Relaxed crystal structures

Sr8V6O19 (C2), relaxed in r2SCAN+U:
{"group": "C2", "cell": {"a": 5.508, "b": 27.865, "c": 5.508, "beta": 90.47}, "sites": [["Sr", "2a", 0, 0, 0], ["Sr", "2a", 0, 0.1324, 0], ["Sr", "2a", 0, 0.7281, 0], ["Sr", "2a", 0, 0.8626, 0], ["Sr", "2b", 0, 0.229, 0.5], ["Sr", "2b", 0, 0.3627, 0.5], ["Sr", "2b", 0, 0.4995, 0.5], ["Sr", "2b", 0, 0.6303, 0.5], ["V", "2a", 0, 0.2924, 0], ["V", "2a", 0, 0.4273, 0], ["V", "2a", 0, 0.57, 0], ["V", "2b", 0, 0.0729, 0.5], ["V", "2b", 0, 0.7849, 0.5], ["V", "2b", 0, 0.9385, 0.5], ["O", "2a", 0, 0.2222, 0], ["O", "2a", 0, 0.3623, 0], ["O", "2a", 0, 0.4928, 0], ["O", "2a", 0, 0.64, 0], ["O", "2b", 0, 0.1413, 0.5], ["O", "2b", 0, 0.7193, 0.5], ["O", "2b", 0, 0.9994, 0.5], ["O", "4c", 0.2314, 0.7977, 0.7304], ["O", "4c", 0.2394, 0.5674, 0.2387], ["O", "4c", 0.2404, 0.9246, 0.7403], ["O", "4c", 0.2405, 0.9245, 0.2597], ["O", "4c", 0.247, 0.7938, 0.2519], ["O", "4c", 0.2483, 0.0669, 0.2524]]}

Fe2VO5 (C2/c), relaxed in r2SCANh:
{"group": "C2/c", "cell": {"a": 7.789, "b": 7.783, "c": 7.541, "beta": 122.02}, "sites": [["Fe", "4a", 0, 0, 0], ["Fe", "4c", 0.25, 0.25, 0], ["V", "4e", 0, 0.3717, 0.25], ["O", "4e", 0, 0.8623, 0.25], ["O", "8f", 0.0697, 0.7569, 0.6173], ["O", "8f", 0.3008, 1.0003, 0.5907]]}

Mn2VO5 (C2/c), relaxed in r2SCAN+U:
{"group": "C2/c", "cell": {"a": 7.706, "b": 8.265, "c": 7.41, "beta": 123.42}, "sites": [["Mn", "4a", 0, 0, 0], ["Mn", "4c", 0.25, 0.25, 0], ["V", "4e", 0, 0.3643, 0.25], ["O", "4e", 0, 0.8449, 0.25], ["O", "8f", 0.0929, 0.7616, 0.6343], ["O", "8f", 0.3039, 0.0127, 0.5721]]}

FeV2O5 (P-1), relaxed in r2SCAN+U:
{"group": "P-1", "cell": {"a": 5.567, "b": 5.572, "c": 7.339, "alpha": 110.54, "beta": 112.05, "gamma": 90.59}, "sites": [["Fe", "1a", 0, 0, 0], ["Fe", "1h", 0.5, 0.5, 0.5], ["V", "1c", 0, 0.5, 0], ["V", "1g", 0, 0.5, 0.5], ["V", "2i", 0.3772, 0.1189, 0.7545], ["O", "2i", 0.1144, 0.4142, 0.2593], ["O", "2i", 0.2272, 0.2262, 0.9248], ["O", "2i", 0.2716, 0.2668, 0.5796], ["O", "2i", 0.2822, 0.8046, 0.1239], ["O", "2i", 0.303, 0.7857, 0.6439]]}

Co2VO5 (C2/c), relaxed in r2SCAN+U:
{"group": "C2/c", "cell": {"a": 7.558, "b": 8.086, "c": 7.3, "beta": 123.78}, "sites": [["Co", "4a", 0, 0, 0], ["Co", "4c", 0.25, 0.25, 0], ["V", "4e", 0, 0.3622, 0.25], ["O", "4e", 0, 0.8498, 0.25], ["O", "8f", 0.0933, 0.7667, 0.632], ["O", "8f", 0.299, 1.013, 0.5687]]}

SrMnVO5 (C2/c), relaxed in r2SCAN+U:
{"group": "C2/c", "cell": {"a": 6.998, "b": 9.142, "c": 6.949, "beta": 110.77}, "sites": [["Sr", "4e", 0, 0.1665, 0.25], ["Mn", "4b", 0, 0.5, 0], ["V", "4e", 0, 0.8056, 0.25], ["O", "4e", 0, 0.434, 0.25], ["O", "8f", 0.1694, 0.0825, 0.921], ["O", "8f", 0.3881, 0.1977, 0.3869]]}

SrFeVO5 (C2/c), relaxed in r2SCAN+U:
{"group": "C2/c", "cell": {"a": 6.903, "b": 9.245, "c": 7.052, "beta": 111.61}, "sites": [["Sr", "4e", 0, 0.1734, 0.25], ["Fe", "4b", 0, 0.5, 0], ["V", "4e", 0, 0.8171, 0.25], ["O", "4e", 0, 0.4374, 0.25], ["O", "8f", 0.1796, 0.0714, 0.9167], ["O", "8f", 0.3938, 0.2099, 0.3867]]}

TaV2O6 (Pc), relaxed in r2SCAN+U:
{"group": "Pn", "cell": {"a": 4.598, "b": 4.602, "c": 9.057, "beta": 89.62}, "sites": [["Ta", "2a", 0, 0.7344, 0], ["V", "2a", 0.9964, 0.7565, 0.3342], ["V", "2a", 0.0018, 0.7648, 0.6668], ["O", "2a", 0.2959, 0.0593, 0.0038], ["O", "2a", 0.6881, 0.4489, 0.0064], ["O", "2a", 0.2978, 0.0545, 0.3361], ["O", "2a", 0.6925, 0.4469, 0.3343], ["O", "2a", 0.2866, 0.0393, 0.6652], ["O", "2a", 0.6977, 0.4494, 0.6676]]}

FeVO3 (R3c), relaxed in r2SCANh:
{"group": "R3c", "cell": {"a": 5.036, "c": 13.677}, "sites": [["Fe", "6a", 0, 0, 0.355], ["V", "6a", 0, 0, 0.1466], ["O", "18b", 0.3021, -0.0039, 0.2458]]}

MnV2O5 (C2/c), relaxed in r2SCAN+U:
{"group": "C2/c", "cell": {"a": 7.853, "b": 7.998, "c": 7.503, "beta": 122.74}, "sites": [["Mn", "4a", 0, 0, 0], ["V", "4c", 0.25, 0.25, 0], ["V", "4e", 0, 0.3738, 0.25], ["O", "4e", 0, 0.8452, 0.25], ["O", "8f", 0.0895, 0.7552, 0.6343], ["O", "8f", 0.3059, 0.9995, 0.5774]]}
